Relaxed crystal structures

KCu2H3P2O8F2 (C2/m), relaxed in r2SCAN:
{"group": "C2/m", "cell": {"a": 9.084, "b": 6.35, "c": 7.827, "beta": 118.35}, "sites": [["K", "2a", 0, 0, 0], ["Cu", "4f", 0.25, 0.25, 0.5], ["H", "2c", 0, 0, 0.5], ["H", "4i", 0.1974, 0, 0.7076], ["P", "4i", 0.4352, 0, 0.2389], ["O", "4i", 0.151, 0, 0.5678], ["O", "4i", 0.3133, 0, 0.3176], ["O", "8j", 0.0357, 0.2988, 0.2717], ["F", "4i", 0.3179, 0, 0.0075]]}

CaCu(PO4)(OH) (P212121), relaxed in r2SCAN:
{"group": "P2_12_12_1", "cell": {"a": 7.222, "b": 9.088, "c": 5.68}, "sites": [["Ca", "4a", 0.3635, 0.1737, 0.5214], ["Cu", "4a", 0.2543, 0.5016, 0.2542], ["P", "4a", 0.1164, 0.1654, 0.9833], ["O", "4a", 0.9464, 0.0549, -0.0005], ["O", "4a", 0.2822, 0.0645, 0.9286], ["O", "4a", 0.1333, 0.2473, 0.2185], ["O", "4a", 0.0957, 0.2697, 0.7713], ["O", "4a", 0.3934, 0.4316, 0.5066], ["H", "4a", 0.5123, 0.4845, 0.5156]]}

La2CePN5 (P4/ncc), relaxed in r2SCAN:
{"group": "P4/ncc", "origin": 1, "cell": {"a": 6.904, "c": 10.848}, "sites": [["La", "8f", 0.1842, 0.1842, 0.25], ["Ce", "4c", 0, 0.5, 0.0014], ["P", "4b", 0, 0, 0], ["N", "4c", 0, 0.5, 0.3048], ["N", "16g", 0.1684, 0.0923, 0.9083]]}

LaCeLuPN5 (Fmmm), relaxed in r2SCAN:
{"group": "Fmmm", "cell": {"a": 9.365, "b": 9.137, "c": 10.708}, "sites": [["La", "8f", 0.25, 0.25, 0.25], ["Ce", "8g", 0.1855, 0, 0], ["Lu", "8h", 0, 0.3194, 0], ["P", "8i", 0, 0, 0.2477], ["N", "8e", 0.25, 0.25, 0], ["N", "16m", 0, 0.1387, 0.1491], ["N", "16n", 0.1333, 0, 0.3489]]}

CaCeHfPN5 (Fmmm), relaxed in r2SCAN:
{"group": "Fmmm", "cell": {"a": 9.408, "b": 8.795, "c": 10.346}, "sites": [["Ca", "8f", 0.25, 0.25, 0.25], ["Ce", "8g", 0.1862, 0, 0], ["Hf", "8h", 0, 0.3176, 0], ["P", "8i", 0, 0, 0.2461], ["N", "8e", 0.25, 0.25, 0], ["N", "16m", 0, 0.1443, 0.1442], ["N", "16n", 0.1289, 0, 0.3523]]}

LaCeScPN5 (Fmmm), relaxed in r2SCAN:
{"group": "Fmmm", "cell": {"a": 9.308, "b": 8.992, "c": 10.641}, "sites": [["La", "8f", 0.25, 0.25, 0.25], ["Ce", "8g", 0.1864, 0, 0], ["Sc", "8h", 0, 0.3157, 0], ["P", "8i", 0, 0, 0.2468], ["N", "8e", 0.25, 0.25, 0], ["N", "16m", 0, 0.1412, 0.1467], ["N", "16n", 0.133, 0, 0.3485]]}

Mo2B9P13 (R3m), relaxed in r2SCAN:
{"group": "R3m", "cell": {"a": 3.241, "c": 101.279}, "sites": [["Mo", "3a", 0, 0, 0], ["P", "3a", 0, 0, 0.3484], ["B", "3a", 0, 0, 0.3675], ["P", "3a", 0, 0, 0.7072], ["B", "3a", 0, 0, 0.7267], ["P", "3a", 0, 0, 0.0664], ["B", "3a", 0, 0, 0.0858], ["P", "3a", 0, 0, 0.4255], ["B", "3a", 0, 0, 0.445], ["P", "3a", 0, 0, 0.7846], ["P", "3a", 0, 0, 0.806], ["Mo", "3a", 0, 0, 0.1538], ["P", "3a", 0, 0, 0.8355], ["B", "3a", 0, 0, 0.8546], ["P", "3a", 0, 0, 0.5276], ["B", "3a", 0, 0, 0.5471], ["P", "3a", 0, 0, 0.2201], ["B", "3a", 0, 0, 0.2396], ["P", "3a", 0, 0, 0.9126], ["B", "3a", 0, 0, 0.932], ["P", "3a", 0, 0, 0.6051], ["B", "3a", 0, 0, 0.6246], ["P", "3a", 0, 0, 0.2975], ["P", "3a", 0, 0, 0.3189]]}

Cr2B9P13 (R3m), relaxed in HSE06:
{"group": "R3m", "cell": {"a": 3.193, "c": 99.333}, "sites": [["Cr", "3a", 0, 0, 0], ["P", "3a", 0, 0, 0.3471], ["B", "3a", 0, 0, 0.3667], ["P", "3a", 0, 0, 0.7065], ["B", "3a", 0, 0, 0.7262], ["P", "3a", 0, 0, 0.0661], ["B", "3a", 0, 0, 0.0859], ["P", "3a", 0, 0, 0.4257], ["B", "3a", 0, 0, 0.4455], ["P", "3a", 0, 0, 0.7853], ["P", "3a", 0, 0, 0.8072], ["Cr", "3a", 0, 0, 0.1535], ["P", "3a", 0, 0, 0.834], ["B", "3a", 0, 0, 0.8535], ["P", "3a", 0, 0, 0.5267], ["B", "3a", 0, 0, 0.5464], ["P", "3a", 0, 0, 0.2196], ["B", "3a", 0, 0, 0.2394], ["P", "3a", 0, 0, 0.9126], ["B", "3a", 0, 0, 0.9323], ["P", "3a", 0, 0, 0.6056], ["B", "3a", 0, 0, 0.6253], ["P", "3a", 0, 0, 0.2985], ["P", "3a", 0, 0, 0.3204]]}

Cr2Si9C9P4 (R3m), relaxed in r2SCAN:
{"group": "R3m", "cell": {"a": 3.103, "c": 97.466}, "sites": [["Cr", "3a", 0, 0, 0], ["P", "3a", 0, 0, 0.6809], ["Si", "3a", 0, 0, 0.7038], ["C", "3a", 0, 0, 0.3769], ["Si", "3a", 0, 0, 0.3963], ["C", "3a", 0, 0, 0.0693], ["Si", "3a", 0, 0, 0.0888], ["C", "3a", 0, 0, 0.4285], ["Si", "3a", 0, 0, 0.4479], ["C", "3a", 0, 0, 0.7876], ["P", "3a", 0, 0, 0.8065], ["Cr", "3a", 0, 0, 0.1538], ["P", "3a", 0, 0, 0.8347], ["Si", "3a", 0, 0, 0.8576], ["C", "3a", 0, 0, 0.5307], ["Si", "3a", 0, 0, 0.5501], ["C", "3a", 0, 0, 0.2231], ["Si", "3a", 0, 0, 0.2425], ["C", "3a", 0, 0, 0.9156], ["Si", "3a", 0, 0, 0.935], ["C", "3a", 0, 0, 0.2748], ["Si", "3a", 0, 0, 0.2941], ["C", "3a", 0, 0, 0.6338], ["P", "3a", 0, 0, 0.6527]]}

Cr2B9P13 (P3m1), relaxed in r2SCAN:
{"group": "P3m1", "cell": {"a": 3.202, "c": 33.356}, "sites": [["Cr", "1a", 0, 0, 0], ["P", "1c", "2/3", "1/3", 0.0415], ["B", "1c", "2/3", "1/3", 0.1001], ["P", "1a", 0, 0, 0.1195], ["B", "1a", 0, 0, 0.1785], ["P", "1b", "1/3", "2/3", 0.1981], ["B", "1b", "1/3", "2/3", 0.257], ["P", "1c", "2/3", "1/3", 0.2766], ["B", "1c", "2/3", "1/3", 0.3356], ["P", "1a", 0, 0, 0.3549], ["P", "1a", 0, 0, 0.4209], ["Cr", "1c", "2/3", "1/3", 0.4599], ["P", "1a", 0, 0, 0.5014], ["B", "1a", 0, 0, 0.56], ["P", "1c", "2/3", "1/3", 0.5795], ["B", "1c", "2/3", "1/3", 0.6383], ["P", "1b", "1/3", "2/3", 0.6581], ["B", "1b", "1/3", "2/3", 0.7177], ["P", "1c", "2/3", "1/3", 0.7373], ["B", "1c", "2/3", "1/3", 0.7961], ["P", "1a", 0, 0, 0.8159], ["B", "1a", 0, 0, 0.8755], ["P", "1c", "2/3", "1/3", 0.895], ["P", "1c", "2/3", "1/3", 0.9609]]}

Cr2Si9C9P4 (P3m1), relaxed in HSE06:
{"group": "P3m1", "cell": {"a": 3.084, "c": 32.873}, "sites": [["Cr", "1a", 0, 0, 0], ["P", "1c", "2/3", "1/3", 0.042], ["Si", "1c", "2/3", "1/3", 0.1104], ["C", "1a", 0, 0, 0.1293], ["Si", "1a", 0, 0, 0.1866], ["C", "1b", "1/3", "2/3", 0.2063], ["C", "1b", "1/3", "2/3", 0.2553], ["Si", "1c", "2/3", "1/3", 0.275], ["C", "1c", "2/3", "1/3", 0.3323], ["Si", "1a", 0, 0, 0.3512], ["P", "1a", 0, 0, 0.4196], ["Cr", "1c", "2/3", "1/3", 0.4616], ["P", "1a", 0, 0, 0.5036], ["Si", "1a", 0, 0, 0.572], ["C", "1c", "2/3", "1/3", 0.5909], ["Si", "1c", "2/3", "1/3", 0.6482], ["C", "1b", "1/3", "2/3", 0.6672], ["Si", "1b", "1/3", "2/3", 0.7246], ["C", "1c", "2/3", "1/3", 0.7444], ["C", "1c", "2/3", "1/3", 0.7934], ["Si", "1a", 0, 0, 0.8132], ["C", "1a", 0, 0, 0.8707], ["Si", "1c", "2/3", "1/3", 0.8896], ["P", "1c", "2/3", "1/3", 0.958]]}

NdP2 (P21/c), relaxed in r2SCAN:
{"group": "P2_1/n", "cell": {"a": 4.037, "b": 6.594, "c": 9.879, "beta": 97.78}, "sites": [["Nd", "4e", 0.7777, 0.1856, 0.3576], ["P", "4e", 0.8507, 0.1208, 0.0457], ["P", "4e", 0.196, 0.3393, 0.1619]]}

Cr2B9P13 (Amm2), relaxed in r2SCAN:
{"group": "Amm2", "cell": {"a": 3.197, "b": 39.997, "c": 4.646}, "sites": [["P", "2a", 0, 0, 0.75], ["B", "2b", 0.5, 0, 0.5001], ["B", "4d", 0, 0.0401, 0.0006], ["P", "4e", 0.5, 0.0398, 0.2505], ["P", "4d", 0, 0.0803, 0.7497], ["B", "4e", 0.5, 0.0795, 0.5002], ["B", "4d", 0, 0.1205, 0.0016], ["P", "4e", 0.5, 0.1191, 0.2498], ["P", "4d", 0, 0.1614, 0.753], ["B", "4e", 0.5, 0.1575, 0.5051], ["P", "4e", 0.5, 0.1967, 0.2688], ["Cr", "4d", 0, 0.2215, -0.0261], ["P", "4e", 0.5, 0.234, 0.6009]]}
